Relaxed surfaces of H6La6Ge8Sc4Mg4BaCa (P4mm)

Miller indices refer to the conventional cell with roughly a = 4.3 Å, c = 33.2 Å. A slab's termination, or an adsorbate's site, needn't be the most stable one. Unless it was free, the lattice is the bulk crystal's, which may come from another functional.

A (001) slab (1 Ba, 1 Ca, 8 Ge, 6 H, 6 La, 4 Mg and 4 Sc atoms), relaxed in r2SCAN with the first 22 atoms held:
30
Lattice="4.3482 0 0 0 4.3482 0 0 0 46.3608" pbc="T T F"
Ge 2.174 2.174 12.1
La 0 0 13.35
H 2.174 0 14.494
H 0 2.174 14.494
La 2.174 2.174 15.692
Ge 0 0 16.868
Sc 2.174 0 18.734
Sc 0 2.174 18.734
Ge 0 0 20.578
La 2.174 2.174 21.818
H 2.174 0 23.004
H 0 2.174 23.004
La 0 0 24.201
Ge 2.174 2.174 25.424
Sc 2.174 0 27.273
Sc 0 2.174 27.273
Ge 2.174 2.174 29.131
La 0 0 30.332
H 2.174 0 31.505
H 0 2.174 31.505
La 2.174 2.174 32.664
Ge 0 0 33.883
Ca 2.174 2.174 7.922
Ge 0 0 8.643
Mg 2.174 0 10.415
Mg 0 2.174 10.415
Mg 2.174 0 35.587
Mg 0 2.174 35.587
Ge 2.174 2.174 37.277
Ba 0 0 38.499
